Relaxed structures: Pmmn Cu3Sn(001) on R-3m CsICl2(01-12)

3 cells of Cu3Sn(001) on 2 of CsICl2(01-12), with [010] along [01-1-1]; the film is strained by −0.3% and −2.9% in the plane and +2.1% along its normal. The learned potential PET-MAD placed the film on the substrate, for up to three pairs of terminations. DFT then relaxed up to 6 Å on each side of the interface, with the rest of the substrate held and the rest of the film rigid, and the same atoms of each slab alone.

The interface (20 Cl, 10 Cs, 54 Cu, 10 I and 18 Sn atoms), relaxed in r2SCAN+rVV10:
112
Lattice="5.4435 0 0 0 12.4725 0 0 0 48" pbc="T T F"
Cl 1.218 3.114 6.5
Cl 1.218 9.35 6.5
I 4.774 3.12 8.166
I 4.774 9.356 8.166
Cs 2.05 0.006 8.333
Cs 2.05 6.242 8.333
Cl 2.854 3.122 9.916
Cl 2.854 9.359 9.916
Cl 4.806 0.005 10.628
Cl 4.806 6.242 10.628
I 2.892 0 12.329
Cs 0.171 3.118 12.329
I 2.892 6.236 12.329
Cs 0.171 9.354 12.329
Cl 0.978 0 14.017
Cl 0.978 6.236 14.017
Cl 2.935 3.118 14.692
Cl 2.935 9.354 14.692
Cs 3.743 0 16.38
I 1.021 3.118 16.38
Cs 3.743 6.236 16.38
I 1.021 9.354 16.38
Cl 4.551 3.118 18.068
Cl 4.551 9.354 18.068
Cl 1.063 0 18.743
Cl 1.063 6.236 18.743
I 4.593 0 20.43
Cs 1.871 3.118 20.43
I 4.593 6.236 20.43
Cs 1.871 9.354 20.43
Cl 2.668 0.032 22.115
Cl 2.648 6.221 22.128
Cl 4.872 9.36 22.719
Cl 4.367 3.183 23.105
Cs 0.01 12.319 24.206
Cs 5.358 6.512 24.276
I 2.442 3 24.75
I 2.914 9.976 25.627
Cl 0.326 2.74 26.343
Cl 0.301 8.155 27.429
Sn 3.042 5.924 28.281
Sn 3.075 1.917 28.407
Sn 3.031 10.379 28.405
Cu 0.351 1.96 28.596
Cu 0.324 6.019 28.732
Cu 0.311 10.295 28.777
Cu 1.663 3.994 29.41
Cu 4.448 3.996 29.405
Cu 1.794 8.156 29.36
Cu 4.278 8.159 29.361
Cu 4.468 12.342 29.373
Cu 1.634 12.351 29.378
Cu 1.703 1.922 30.818
Cu 4.427 1.92 30.817
Cu 1.749 6.074 30.817
Cu 4.345 6.074 30.815
Cu 4.385 10.25 30.883
Cu 1.707 10.251 30.867
Cu 3.057 3.988 31.523
Cu 3.043 8.16 31.531
Cu 3.055 12.341 31.526
Sn 0.323 8.142 31.749
Sn 0.333 4.007 31.821
Sn 0.333 12.327 31.823
Sn 3.049 1.936 33.287
Sn 3.049 6.079 33.285
Sn 3.046 10.244 33.286
Cu 0.325 1.927 33.557
Cu 0.327 6.093 33.57
Cu 0.326 10.23 33.574
Cu 1.663 4.006 34.235
Cu 4.433 4.005 34.235
Cu 1.663 8.164 34.235
Cu 4.433 8.162 34.235
Cu 1.663 12.321 34.235
Cu 4.433 12.32 34.235
Cu 1.713 1.926 35.73
Cu 4.386 1.927 35.73
Cu 1.713 6.083 35.73
Cu 4.386 6.085 35.73
Cu 1.713 10.241 35.73
Cu 4.386 10.242 35.73
Cu 3.049 4.005 36.427
Cu 3.049 8.162 36.427
Cu 3.049 12.32 36.427
Sn 0.327 4.006 36.656
Sn 0.327 8.163 36.656
Sn 0.327 12.321 36.656
Sn 3.048 1.926 38.135
Sn 3.048 6.083 38.135
Sn 3.048 10.241 38.135
Cu 0.325 1.926 38.432
Cu 0.325 6.083 38.432
Cu 0.325 10.241 38.432
Cu 1.634 4.005 39.064
Cu 4.46 4.004 39.062
Cu 1.634 8.162 39.064
Cu 4.46 8.161 39.062
Cu 1.634 12.32 39.064
Cu 4.46 12.319 39.062
Cu 1.721 1.925 40.572
Cu 4.376 1.925 40.57
Cu 1.721 6.083 40.572
Cu 4.376 6.082 40.57
Cu 1.721 10.24 40.572
Cu 4.376 10.24 40.57
Cu 3.05 4.003 41.132
Cu 3.05 8.16 41.132
Cu 3.05 12.318 41.132
Sn 0.325 4.007 41.554
Sn 0.325 8.164 41.554
Sn 0.325 12.322 41.554

The strained slab of Pmmn Cu3Sn(001) alone (54 Cu and 18 Sn atoms), relaxed in r2SCAN+rVV10:
72
Lattice="5.4435 0 0 0 12.4725 0 0 0 26.88" pbc="T T F"
Sn 3.049 1.939 6.76
Sn 3.049 6.097 6.76
Sn 3.049 10.254 6.76
Cu 0.328 1.939 7.225
Cu 0.328 6.097 7.225
Cu 0.328 10.254 7.225
Cu 1.675 4.018 7.809
Cu 4.425 4.018 7.809
Cu 1.675 8.175 7.809
Cu 4.425 8.175 7.809
Cu 1.675 12.333 7.809
Cu 4.425 12.333 7.809
Cu 1.746 1.94 9.275
Cu 4.354 1.939 9.274
Cu 1.746 6.097 9.275
Cu 4.354 6.097 9.274
Cu 1.746 10.254 9.275
Cu 4.354 10.254 9.274
Cu 3.05 4.018 9.949
Cu 3.05 8.176 9.949
Cu 3.05 12.333 9.949
Sn 0.328 4.018 10.24
Sn 0.328 8.176 10.24
Sn 0.328 12.333 10.24
Sn 3.051 1.94 11.732
Sn 3.051 6.097 11.732
Sn 3.051 10.255 11.732
Cu 0.329 1.94 12.014
Cu 0.329 6.097 12.014
Cu 0.329 10.255 12.014
Cu 1.665 4.019 12.681
Cu 4.435 4.018 12.681
Cu 1.665 8.177 12.681
Cu 4.435 8.175 12.681
Cu 1.665 12.334 12.681
Cu 4.435 12.333 12.681
Cu 1.715 1.939 14.177
Cu 4.388 1.94 14.176
Cu 1.715 6.096 14.177
Cu 4.388 6.098 14.176
Cu 1.715 10.254 14.177
Cu 4.388 10.255 14.176
Cu 3.051 4.018 14.873
Cu 3.051 8.175 14.873
Cu 3.051 12.333 14.873
Sn 0.329 4.019 15.102
Sn 0.329 8.176 15.102
Sn 0.329 12.334 15.102
Sn 3.05 1.939 16.581
Sn 3.05 6.096 16.581
Sn 3.05 10.254 16.581
Cu 0.327 1.939 16.878
Cu 0.327 6.096 16.878
Cu 0.327 10.254 16.878
Cu 1.636 4.018 17.51
Cu 4.462 4.017 17.508
Cu 1.636 8.175 17.51
Cu 4.462 8.174 17.508
Cu 1.636 12.333 17.51
Cu 4.462 12.332 17.508
Cu 1.723 1.938 19.018
Cu 4.378 1.938 19.016
Cu 1.723 6.096 19.018
Cu 4.378 6.095 19.016
Cu 1.723 10.253 19.018
Cu 4.378 10.253 19.016
Cu 3.052 4.016 19.578
Cu 3.052 8.173 19.578
Cu 3.052 12.331 19.578
Sn 0.327 4.02 20
Sn 0.327 8.177 20
Sn 0.327 12.335 20
